Relaxed crystal structures

MnCo6Al5 (P-3m1), relaxed in r2SCAN:
{"group": "P-3m1", "cell": {"a": 4.007, "c": 9.827}, "sites": [["Mn", "1a", 0, 0, 0], ["Al", "1b", 0, 0, 0.5], ["Al", "2d", "1/3", "2/3", 0.1638], ["Al", "2d", "1/3", "2/3", 0.6664], ["Co", "2c", 0, 0, 0.2529], ["Co", "2d", "1/3", "2/3", 0.4178], ["Co", "2d", "1/3", "2/3", 0.914]]}
